Relaxed structures: P2/c YTaO4(001) on Fd-3m Ca2Ta2O7(100)

2 cells of YTaO4(001) on 1 of Ca2Ta2O7(100), with [110] along [011]; the film is strained by +1.9% and −4.2% in the plane and +0.8% along its normal. The learned potential PET-MAD placed the film on the substrate, for up to three pairs of terminations. DFT then relaxed up to 6 Å on each side of the interface, with the rest of the substrate held and the rest of the film rigid, and the same atoms of each slab alone.

The interface (14 Ca, 105 O, 28 Ta and 14 Y atoms), relaxed in r2SCAN+rVV10:
161
Lattice="7.3624 0 0 0 7.3624 0 0 0 53.76" pbc="T T F"
O 6.198 1.762 7.382
Ca 4.042 1.666 8.702
Ta 7.317 1.799 8.794
O 1.456 0.627 9.328
O 0.443 3.461 9.267
O 3.702 3.273 9.935
O 6.111 5.891 9.881
O 5.98 1.492 10.053
O 3.764 0.005 10.425
Ca 5.628 3.789 10.967
Ca 1.924 3.752 11.122
Ta 5.646 7.126 11.067
Ta 1.981 0.118 11.155
O 0.133 7.338 11.803
O 2.337 5.907 12.211
O 2.256 1.55 12.282
O 0.037 3.694 12.408
O 5.15 1.343 12.507
O 5.164 5.869 12.454
O 3.668 3.697 13.024
Ca 7.352 1.842 13.666
Ta 3.79 1.857 13.666
Ta 3.693 5.524 13.718
Ca 7.355 5.497 13.717
O 3.681 0 14.397
O 0 0 14.992
O 2.261 2.261 14.992
O 5.101 2.261 14.992
O 2.261 5.101 14.992
O 5.101 5.101 14.992
O 0 3.681 15.587
Ca 1.841 0 16.294
Ca 5.522 0 16.294
Ta 1.841 3.681 16.294
Ta 5.522 3.681 16.294
O 3.681 3.681 17
O 3.681 0 17.595
O 1.42 2.261 17.595
O 5.943 2.261 17.595
O 1.42 5.101 17.595
O 5.943 5.101 17.595
O 0 0 18.19
Ta 0 1.841 18.896
Ca 3.681 1.841 18.896
Ta 0 5.522 18.896
Ca 3.681 5.522 18.896
O 0 3.681 19.603
O 1.42 1.42 20.198
O 5.943 1.42 20.198
O 3.681 3.681 20.198
O 1.42 5.943 20.198
O 5.943 5.943 20.198
O 3.681 0 20.793
Ca 1.854 3.743 21.513
Ca 5.521 3.745 21.514
Ta 1.839 7.317 21.488
Ta 5.521 7.324 21.497
O 7.359 0.005 22.152
O 2.242 5.941 22.747
O 2.148 1.514 22.796
O 7.361 3.796 22.818
O 5.138 5.96 22.846
O 5.232 1.424 22.9
O 3.763 3.653 23.221
Ca 0.006 1.815 23.843
Ta 3.646 1.785 23.922
Ca 0.158 5.703 24.125
Ta 3.693 5.441 24.152
O 3.626 7.338 24.635
O 0.575 0.247 25.136
O 2.076 4.811 25.159
O 3.469 2.4 25.654
O 4.572 4.867 25.678
Ca 2.062 0.51 26.678
Ta 2.905 4.094 26.787
O 1.649 2.889 27.437
O 2.586 5.721 27.712
O 4.251 3.695 28.282
O 0.462 0.42 28.377
O 3.841 0.838 28.473
O 7.324 4.774 28.541
Y 0.324 2.634 29.251
Y 3.924 6.093 29.42
Ta 0.311 6.3 29.472
Ta 3.975 2.311 29.558
O 2.272 2.767 30.236
O 5.946 6.523 30.21
O 5.681 2.272 30.453
O 1.963 6.019 30.561
O 4.236 4.351 30.942
O 0.546 0.726 30.992
O 3.722 0.604 31.129
O 0.058 4.158 31.178
Ta 2.063 0.414 32.073
Y 5.894 0.525 32.056
Ta 5.771 4.089 32.057
Y 2.194 4.194 32.069
O 2.084 2.069 32.925
O 5.764 5.748 32.895
O 6.167 2.58 33.24
O 2.496 6.268 33.249
O 0.373 0.184 33.54
O 4.052 3.867 33.538
O 4.496 0.694 33.901
O 0.815 4.375 33.901
Y 0.637 2.223 34.719
Ta 4.44 2.366 34.725
Y 4.319 5.904 34.719
Ta 0.759 6.048 34.725
O 2.774 2.339 35.546
O 6.456 6.021 35.546
O 5.942 1.949 35.96
O 2.261 5.63 35.96
O 0.984 0.356 36.127
O 4.665 4.037 36.127
O 0.471 3.647 36.537
O 4.152 7.328 36.537
Y 6.29 0.079 37.368
Ta 6.169 3.618 37.36
Y 2.609 3.76 37.368
Ta 2.488 7.299 37.36
O 2.431 1.609 38.183
O 6.112 5.29 38.183
O 6.597 2.169 38.611
O 2.915 5.851 38.611
O 4.446 3.383 38.777
O 0.764 7.064 38.777
O 4.929 0.26 39.201
O 1.248 3.942 39.201
Y 1.071 1.79 40.018
Ta 4.874 1.933 40.025
Y 4.752 5.471 40.018
Ta 1.192 5.614 40.025
O 3.208 1.906 40.846
O 6.889 5.587 40.846
O 6.395 1.541 41.197
O 2.714 5.222 41.197
O 5.077 3.611 41.492
O 1.396 7.292 41.492
O 0.922 3.234 41.852
O 4.603 6.915 41.852
Ta 6.611 3.208 42.668
Y 3.038 3.329 42.685
Ta 2.93 6.889 42.668
Y 6.719 7.011 42.685
O 2.974 1.201 43.533
O 6.655 4.882 43.533
O 6.95 1.668 43.759
O 3.269 5.349 43.759
O 4.893 3.106 44.259
O 1.212 6.787 44.259
O 1.634 3.413 44.578
O 5.315 7.094 44.578
Y 1.407 1.417 45.336
Ta 5.156 1.468 45.312
Ta 1.474 5.15 45.312
Y 5.089 5.098 45.336
O 3.555 1.449 46.231
O 7.236 5.13 46.231
O 6.643 1.639 46.376
O 2.961 5.32 46.376

The strained slab of P2/c YTaO4(001) alone (56 O, 14 Ta and 14 Y atoms), relaxed in r2SCAN+rVV10:
84
Lattice="7.3624 0 0 0 7.3624 0 0 0 32" pbc="T T F"
O 0.502 0.417 7.008
O 4.184 4.098 7.008
O 4.003 1.032 7.147
O 0.322 4.714 7.147
Y 0.283 2.561 8.009
Y 3.965 6.242 8.009
Ta 4.012 2.625 8.084
Ta 0.331 6.306 8.084
O 2.261 2.788 8.798
O 5.942 6.469 8.797
O 5.675 2.371 9.114
O 1.994 6.052 9.114
O 0.528 0.725 9.611
O 4.209 4.407 9.611
O 3.747 0.501 9.818
O 0.066 4.182 9.818
Ta 2.081 0.414 10.694
Y 5.874 0.53 10.685
Ta 5.762 4.096 10.694
Y 2.193 4.211 10.685
O 2.088 2.081 11.523
O 5.77 5.762 11.523
O 6.167 2.584 11.871
O 2.486 6.265 11.871
O 0.375 0.195 12.171
O 4.057 3.876 12.171
O 4.496 0.702 12.531
O 0.814 4.383 12.531
Y 0.637 2.231 13.348
Y 4.319 5.912 13.348
Ta 4.44 2.374 13.355
Ta 0.759 6.056 13.355
O 2.774 2.347 14.176
O 6.456 6.029 14.176
O 5.942 1.957 14.59
O 2.261 5.638 14.59
O 0.984 0.364 14.757
O 4.665 4.045 14.757
O 0.471 3.655 15.166
O 4.152 7.336 15.166
Y 6.29 0.086 15.997
Ta 6.169 3.626 15.989
Y 2.609 3.768 15.997
Ta 2.488 7.307 15.989
O 2.431 1.617 16.812
O 6.112 5.298 16.812
O 6.596 2.177 17.241
O 2.915 5.859 17.241
O 4.446 3.391 17.406
O 0.764 7.072 17.406
O 4.929 0.268 17.831
O 1.248 3.95 17.831
Y 1.071 1.798 18.648
Y 4.752 5.479 18.648
Ta 4.873 1.941 18.654
Ta 1.192 5.622 18.654
O 3.208 1.914 19.476
O 6.889 5.595 19.476
O 6.395 1.549 19.827
O 2.714 5.23 19.827
O 5.077 3.619 20.122
O 1.396 7.3 20.122
O 0.922 3.242 20.482
O 4.603 6.923 20.482
Ta 6.611 3.216 21.298
Y 3.038 3.337 21.315
Ta 2.93 6.897 21.298
Y 6.719 7.019 21.315
O 2.974 1.209 22.163
O 6.655 4.89 22.163
O 6.95 1.676 22.388
O 3.269 5.357 22.388
O 4.893 3.114 22.888
O 1.211 6.795 22.888
O 1.634 3.421 23.207
O 5.315 7.102 23.207
Ta 5.155 1.476 23.942
Ta 1.474 5.158 23.942
Y 1.407 1.425 23.966
Y 5.089 5.106 23.966
O 3.554 1.457 24.86
O 7.236 5.138 24.86
O 6.642 1.647 25.006
O 2.961 5.328 25.006
